Relaxed structures from a DFT study of interstitial C near the interface of SiO2 on the polar faces of 4H-SiC

They can include metastable forms and reference structures, such as a clean host or a free molecule. Learned potentials proposed many of the starting structures, and made any amorphous part.

A periodic cell (C183H16O126Si240), relaxed in HSE06:
565
Lattice="10.6704 11.089 0 -11.524 11.089 0 -0.8096 0.6209 25.9901" pbc="T T T"
C 4.057 4.636 0.514
C 3.632 15.723 0.519
C 3.165 7.628 0.638
C 2.737 18.716 0.636
C 0.967 5.303 0.735
C -4.945 6.866 0.715
C 6.152 6.866 0.714
C -2.827 9.035 0.713
C 8.271 9.036 0.711
C -3.561 12.141 0.742
C 7.534 12.139 0.745
C -6.589 12.726 0.66
C 4.504 12.723 0.669
C 0.544 16.393 0.735
C 1.885 2.384 0.775
C -1.085 3.055 0.804
C -1.915 6.071 0.817
C 0.18 8.293 0.817
C -5.794 9.82 0.793
C 5.303 9.82 0.793
C -8.78 10.565 0.775
C 2.315 10.564 0.776
C -0.675 11.206 0.78
C 10.422 11.207 0.781
C 1.459 13.473 0.777
C -1.509 14.145 0.802
C -4.493 14.983 0.789
C 6.603 14.981 0.794
C -2.339 17.161 0.813
C -0.246 19.383 0.817
Si 2.749 5.855 1.181
Si -7.898 13.989 1.245
Si 2.324 16.943 1.184
Si -6.224 8.09 1.343
Si 4.873 8.089 1.343
Si -4.065 10.331 1.283
Si 7.032 10.33 1.283
Si 3.199 13.987 1.251
Si -5.791 16.221 1.303
Si 5.308 16.221 1.308
Si 0.605 3.582 1.399
Si -2.362 4.323 1.403
Si -0.228 6.587 1.448
Si -3.246 7.325 1.359
Si 1.892 8.821 1.356
Si -1.118 9.503 1.388
Si -7.064 11.047 1.374
Si 4.031 11.044 1.377
Si -10.067 11.755 1.395
Si 1.03 11.754 1.396
Si -4.928 13.269 1.362
Si 6.168 13.267 1.367
Si 0.179 14.672 1.399
Si -2.788 15.413 1.399
Si -0.654 17.677 1.447
Si -3.672 18.414 1.356
Si 1.466 19.912 1.356
Si -1.546 20.593 1.388
Si -1.892 12.458 1.51
Si 9.204 12.458 1.511
C 2.749 5.845 3.132
C 2.323 16.934 3.133
C -3.223 7.321 3.24
C -6.222 8.075 3.224
C 4.875 8.074 3.224
C 1.903 8.807 3.242
C -4.064 10.315 3.199
C 7.032 10.315 3.2
C -4.931 13.243 3.245
C 6.166 13.242 3.249
C -7.904 13.989 3.17
C 3.192 13.989 3.174
C -5.798 16.202 3.202
C 5.299 16.203 3.205
C -3.649 18.41 3.238
C 1.477 19.897 3.241
C 0.618 3.611 3.274
C -2.363 4.359 3.273
C -0.223 6.573 3.299
C -1.1 9.523 3.268
C -7.063 11.039 3.251
C 4.033 11.037 3.253
C -10.057 11.759 3.272
C 1.04 11.759 3.272
C -1.923 12.48 3.342
C 9.174 12.479 3.344
C 0.192 14.701 3.274
C -2.789 15.449 3.27
C -0.649 17.663 3.298
C -1.526 20.613 3.267
Si 2.34 4.128 3.828
Si 4.446 6.343 3.828
Si -4.507 8.574 3.84
Si 6.59 8.574 3.84
Si -6.216 14.478 3.849
Si 1.913 15.217 3.829
Si 4.02 17.433 3.83
Si 0.209 1.897 3.929
Si -0.654 4.846 3.899
Si -3.661 5.597 3.861
Si 1.496 7.073 3.858
Si -1.518 7.806 3.894
Si -7.492 9.31 3.872
Si 3.605 9.308 3.873
Si 0.616 10.027 3.888
Si -2.373 10.753 3.905
Si 8.724 10.753 3.906
Si -5.354 11.52 3.868
Si 5.742 11.519 3.869
Si -8.34 12.27 3.864
Si 2.756 12.269 3.865
Si -0.218 12.987 3.929
Si -3.227 13.725 3.896
Si 7.87 13.724 3.898
Si 4.881 14.478 3.852
Si -1.081 15.935 3.898
Si -4.088 16.686 3.858
Si 1.07 18.163 3.857
Si -1.944 18.895 3.893
Si 0.19 21.117 3.887
C 2.343 4.126 5.737
C -3.657 5.597 5.75
C 4.452 6.344 5.73
C -4.509 8.567 5.738
C 6.588 8.567 5.737
C -6.213 14.471 5.747
C 4.885 14.471 5.749
C 1.916 15.216 5.738
C -4.084 16.686 5.748
C 4.025 17.434 5.731
C 0.2 1.898 5.801
C -0.655 4.85 5.775
C 1.493 7.074 5.751
C -1.514 7.808 5.774
C -7.491 9.306 5.763
C 3.606 9.305 5.764
C 0.62 10.03 5.779
C -2.375 10.756 5.783
C 8.722 10.755 5.784
C -5.355 11.507 5.758
C 5.742 11.507 5.759
C -8.341 12.263 5.764
C 2.756 12.263 5.765
C -0.227 12.987 5.8
C -3.229 13.722 5.774
C 7.869 13.722 5.776
C -1.082 15.939 5.774
C 1.066 18.163 5.75
C -1.941 18.897 5.773
C 0.194 21.119 5.779
Si 0.64 3.63 6.384
Si -2.371 4.362 6.376
Si 2.762 5.845 6.385
Si -0.217 6.579 6.373
Si -3.234 7.329 6.364
Si -6.214 8.068 6.373
Si 4.884 8.067 6.372
Si 1.907 8.798 6.392
Si -1.088 9.532 6.402
Si -4.083 10.278 6.398
Si 7.014 10.278 6.398
Si -7.061 11.027 6.393
Si 4.036 11.027 6.394
Si -10.043 11.758 6.407
Si 1.054 11.758 6.407
Si -1.946 12.485 6.388
Si 9.151 12.485 6.389
Si -4.94 13.227 6.38
Si 6.157 13.227 6.381
Si -7.912 13.983 6.39
Si 3.185 13.983 6.39
Si 0.213 14.719 6.383
Si -2.798 15.451 6.375
Si -5.796 16.201 6.362
Si 5.301 16.201 6.363
Si 2.335 16.934 6.386
Si -0.643 17.668 6.372
Si -3.661 18.417 6.363
Si 1.48 19.888 6.392
Si -1.514 20.621 6.401
C -0.212 6.583 8.247
C -3.236 7.334 8.238
C -2.793 15.447 8.25
C -5.798 16.202 8.243
C 5.299 16.202 8.244
C -0.638 17.672 8.246
C -3.662 18.422 8.236
C 0.646 3.629 8.259
C -2.366 4.358 8.251
C 2.759 5.842 8.281
C -6.211 8.065 8.266
C 4.886 8.065 8.265
C -9.19 8.798 8.28
C 1.907 8.797 8.28
C -1.086 9.536 8.283
C -4.084 10.281 8.287
C 7.014 10.281 8.287
C -7.063 11.022 8.287
C 4.035 11.022 8.288
C -10.044 11.76 8.294
C 1.052 11.76 8.294
C -1.947 12.481 8.258
C 9.15 12.481 8.258
C -4.944 13.216 8.26
C 6.154 13.216 8.261
C -7.91 13.975 8.286
C 3.187 13.975 8.287
C 0.219 14.718 8.259
C 2.333 16.932 8.281
C -1.512 20.625 8.283
Si -1.056 3.106 8.85
Si -1.934 6.116 8.825
Si -1.483 14.195 8.849
Si -4.533 14.947 8.835
Si 6.565 14.947 8.835
Si -2.361 17.205 8.823
Si 1.053 5.347 8.912
Si -4.933 6.832 8.889
Si -7.908 7.566 8.917
Si 3.189 7.566 8.916
Si 0.198 8.301 8.902
Si -2.801 9.047 8.903
Si -5.789 9.785 8.922
Si 5.309 9.784 8.922
Si -8.765 10.523 8.917
Si 2.332 10.523 8.916
Si -11.761 11.267 8.909
Si -0.664 11.267 8.908
Si -3.65 12.008 8.916
Si 7.448 12.008 8.916
Si -6.641 12.741 8.941
Si 4.456 12.741 8.941
Si -9.614 13.491 8.926
Si 1.483 13.491 8.925
Si -7.49 15.698 8.918
Si 3.607 15.698 8.919
Si 0.627 16.436 8.911
Si -5.36 17.921 8.887
Si -0.228 19.39 8.901
Si -3.227 20.135 8.902
C -1.043 3.092 10.708
C -1.934 6.12 10.671
C -1.47 14.181 10.707
C -4.541 14.936 10.683
C 6.556 14.936 10.683
C -2.361 17.209 10.669
C 1.052 5.342 10.819
C -4.931 6.83 10.783
C -7.904 7.566 10.82
C 3.194 7.566 10.819
C 0.195 8.294 10.789
C -2.802 9.045 10.795
C -5.789 9.783 10.824
C 5.31 9.783 10.823
C -8.77 10.523 10.803
C 2.328 10.523 10.802
C -11.765 11.274 10.797
C -0.668 11.273 10.797
C -3.645 12.011 10.823
C 7.452 12.011 10.823
C -9.615 13.498 10.829
C 1.482 13.498 10.829
C -7.485 15.697 10.822
C 3.611 15.697 10.823
C 0.626 16.43 10.818
C -5.357 17.918 10.782
C -0.232 19.383 10.789
C -3.227 20.132 10.793
C -6.644 12.738 10.867
C 4.453 12.739 10.867
Si -2.364 4.353 11.089
Si -2.791 15.442 11.088
Si -5.326 5.092 11.386
Si -0.258 6.56 11.396
Si -3.215 7.298 11.386
Si -9.2 8.798 11.417
Si 1.898 8.797 11.416
Si -1.084 9.541 11.392
Si -4.078 10.28 11.437
Si 7.022 10.278 11.434
Si -10.052 11.764 11.407
Si 1.045 11.763 11.405
Si -4.918 13.252 11.448
Si 6.179 13.252 11.449
Si -5.752 16.181 11.386
Si -0.684 17.648 11.394
Si -3.641 18.386 11.383
Si -1.51 20.63 11.392
Si -1.51 1.425 11.453
Si 0.604 3.62 11.457
Si 2.765 5.842 11.453
Si -6.196 8.06 11.463
Si 4.902 8.059 11.462
Si -7.076 10.997 11.48
Si 4.022 10.997 11.478
Si -1.937 12.514 11.451
Si -7.923 13.989 11.5
Si 3.173 13.99 11.5
Si 0.177 14.709 11.456
Si 2.338 16.931 11.454
C -2.358 4.335 12.811
C -2.784 15.424 12.81
C -5.28 5.078 13.264
C -0.286 6.53 13.295
C -3.197 7.267 13.279
C -9.22 8.793 13.29
C 1.879 8.793 13.289
C -1.082 9.555 13.259
C -4.079 10.279 13.324
C 7.023 10.275 13.319
C -10.049 11.765 13.263
C 1.05 11.764 13.261
C -5.705 16.168 13.264
C -0.712 17.617 13.291
C -3.622 18.354 13.276
C -1.507 20.644 13.259
C -1.515 1.45 13.427
C 0.564 3.624 13.409
C 2.786 5.856 13.357
C -6.179 8.053 13.402
C 4.921 8.052 13.402
C -7.079 10.977 13.402
C 4.02 10.977 13.399
C -1.941 12.539 13.424
C -4.903 13.265 13.378
C 6.194 13.264 13.379
C 0.137 14.712 13.408
C 2.357 16.945 13.357
C -7.941 14.008 13.46
C 3.154 14.008 13.461
Si -0.905 4.791 13.841
Si -3.46 5.434 13.786
Si -1.503 7.812 13.842
Si -1.331 15.879 13.839
Si -3.885 16.522 13.785
Si -1.927 18.899 13.838
Si -2.742 2.879 13.87
Si -6.542 6.296 13.917
Si 4.557 6.295 13.919
Si 1.421 7.069 13.892
Si -10.48 10.044 13.88
Si 0.617 10.042 13.876
Si -2.369 10.773 13.922
Si 8.73 10.771 13.924
Si -3.168 13.968 13.868
Si 0.993 18.158 13.891
Si 0.223 1.871 13.994
Si 2.247 4.194 14.04
Si -4.434 8.524 13.955
Si 6.667 8.523 13.954
Si -7.544 9.21 14.034
Si 3.557 9.212 14.029
Si -5.357 11.517 13.962
Si 5.746 11.511 13.954
Si -8.365 12.233 13.961
Si 2.734 12.233 13.959
Si -0.203 12.958 13.989
Si -6.175 14.501 13.956
Si 4.921 14.501 13.956
Si 1.817 15.284 14.045
C -2.379 4.406 15.126
C -2.805 15.493 15.126
H 1.263 7.14 15.34
H 0.83 18.228 15.338
O -6.301 6.162 15.544
O 4.801 6.157 15.547
O -1.561 7.945 15.472
O -10.43 10.212 15.524
O 0.668 10.204 15.519
O -1.981 19.026 15.467
O -4.107 8.562 15.584
O 6.998 8.555 15.584
O -7.778 8.926 15.648
O 3.328 8.935 15.645
O -2.363 10.513 15.552
O 8.737 10.506 15.554
O -5.467 11.536 15.578
O 5.655 11.498 15.569
O -8.576 12.114 15.59
O 2.522 12.108 15.588
O -0.002 12.737 15.648
O -6.008 14.715 15.586
O 5.083 14.716 15.585
O 0.422 1.652 15.653
O 1.996 4.481 15.656
O 1.558 15.572 15.661
Si -2.612 9.005 16.119
Si -3.031 20.085 16.119
H -2.396 4.448 16.211
Si -9.999 11.629 16.219
Si 1.098 11.621 16.211
H -2.822 15.533 16.211
Si -6.334 15.998 16.515
Si 4.754 16.002 16.51
H -0.687 1.742 17.13
Si 2.406 5.131 17.091
O 2.455 6.745 17.081
Si -8.046 8.244 17.115
Si 3.086 8.241 17.106
Si -5.317 11.841 17.142
Si 5.829 11.816 17.126
H -1.137 12.826 17.075
Si 1.966 16.221 17.101
O 1.999 17.834 17.087
O -4.085 12.866 17.321
O 7.05 12.857 17.28
O -7.639 15.655 17.401
O 3.449 15.662 17.395
O -4.833 5.27 17.646
O -5.246 16.357 17.65
O -2.354 8.956 17.686
O 4.495 12.521 17.718
O -6.646 12.56 17.741
O -2.761 20.025 17.685
O -6.592 8.194 17.805
O 4.545 8.193 17.784
O -9.889 11.497 17.819
O 1.211 11.468 17.809
O -5.052 10.409 17.859
O 6.108 10.395 17.861
O -1.519 12.608 17.934
O -1.082 1.546 17.988
O -9.047 9.113 18.038
O 2.084 9.082 18.058
O 1.511 4.592 18.326
O 1.096 15.651 18.341
Si -2.921 13.233 18.376
Si 8.172 13.272 18.366
O -2.377 3.805 18.456
O -2.791 14.854 18.506
Si -5.54 9.073 18.639
Si 5.594 9.063 18.633
O -2.169 6.491 18.695
O -2.562 17.561 18.707
Si -2.724 7.996 18.926
Si -9.636 10.32 18.94
Si 1.475 10.302 18.929
Si -3.119 19.069 18.932
O -4.333 8.076 19.031
O -4.73 19.151 19.042
Si -6.976 13.309 19.142
Si 4.128 13.272 19.105
Si -5.237 5.024 19.237
O 2.548 13.596 19.168
Si -5.632 16.12 19.247
O -8.535 13.701 19.282
O -6.043 14.574 19.417
O 5.015 14.565 19.394
Si -2.413 5.078 19.457
Si -2.809 16.151 19.476
Si 1.479 14.705 19.614
Si 1.883 3.716 19.651
H -6.275 5.931 19.717
O 0.068 10.003 19.654
H -6.67 17.028 19.724
O -0.372 21.16 19.685
O -3.358 12.539 19.771
O 7.677 12.641 19.77
O -6.23 9.561 20
O 4.875 9.552 19.98
O -3.887 5.2 20.113
O 2.511 10.638 20.15
O -8.586 10.659 20.148
O -4.283 16.299 20.126
O 0.527 3.014 20.188
O 0.1 14.047 20.155
O -2.062 8.595 20.257
O 4.529 12.239 20.268
O -6.567 12.253 20.283
O -2.452 19.674 20.258
O 1.045 18.325 20.427
O -1.317 4.859 20.616
O -1.701 15.932 20.63
Si -7.045 10.768 20.667
Si 4.059 10.754 20.657
Si -1.012 9.683 20.81
Si -1.476 20.832 20.812
O 2.432 4.663 20.877
O 2.121 15.515 20.892
O 9.153 11.014 21.238
Si -0.524 3.612 21.279
O -1.853 10.973 21.303
Si -2.858 12.244 21.271
Si 8.191 12.309 21.258
Si -0.926 14.653 21.264
C 0.727 17.885 21.517
O -1.575 2.484 21.728
O -1.989 13.543 21.719
O 1.059 6.705 21.767
O -0.249 9.012 22.071
Si 1.326 16.194 22.139
Si 1.651 5.25 22.175
O -6.59 10.689 22.222
O 4.513 10.676 22.211
O -4.178 12.021 22.201
O 6.884 12.075 22.201
O -0.793 20.251 22.166
O 0.4 4.231 22.479
O 0.016 15.253 22.46
Si 0.196 7.639 22.767
Si -0.296 18.847 22.768
Si -5.478 11.531 23.063
Si 5.608 11.53 23.061
O -1.12 6.792 23.226
O -1.539 17.884 23.215
O 2.527 5.492 23.515
O 2.12 16.544 23.509
O -6.297 12.665 23.843
O 4.772 12.633 23.859
O 1.148 7.931 24.05
O 0.725 19.023 24.024
O -2.269 4.468 24.131
O -2.678 15.557 24.126
O -7.399 14.795 24.245
O -1.346 2.038 24.338
O -6.021 6.001 24.329
O -7.169 8.186 24.285
O 3.933 8.198 24.288
O -4.426 8.254 24.306
O -4.935 10.656 24.296
O 6.173 10.652 24.28
O -1.765 13.126 24.337
O 3.726 14.786 24.261
O -6.457 17.092 24.325
O -4.848 19.338 24.308
O -8.718 10.127 24.356
O 2.38 10.13 24.355
O -2.391 10.385 24.359
O -11.097 11.266 24.359
O -0.004 11.252 24.355
O -8.893 12.68 24.386
O 2.186 12.69 24.397
O -2.811 21.472 24.362
Si -1.506 5.88 24.495
Si -1.921 16.973 24.492
Si -7.849 16.267 24.618
Si 3.266 16.256 24.63
Si -5.784 7.522 24.84
Si 5.313 7.522 24.838
Si -8.66 8.573 24.78
Si 2.438 8.574 24.78
Si -3.787 9.682 24.849
Si 7.314 9.68 24.847
Si -7.439 13.298 24.764
Si 3.648 13.29 24.779
Si -9.598 11.335 24.925
Si 1.494 11.332 24.926
Si -1.468 11.635 24.908
Si 9.63 11.638 24.909
Si -2.304 3.127 25.071
Si -2.722 14.217 25.069
O -0.099 5.669 25.315
O -0.515 16.767 25.311
O -2.541 6.77 25.376
O -4.073 13.238 25.358
O 7.015 13.239 25.36
O -2.958 17.861 25.372
H 0.993 3.013 25.671
H -0.648 8.868 25.713
H -6.633 10.454 25.691
H 4.463 10.454 25.691
H 0.569 14.102 25.674
H -5.274 15.59 25.685
H 5.824 15.588 25.69
H -1.077 19.961 25.714
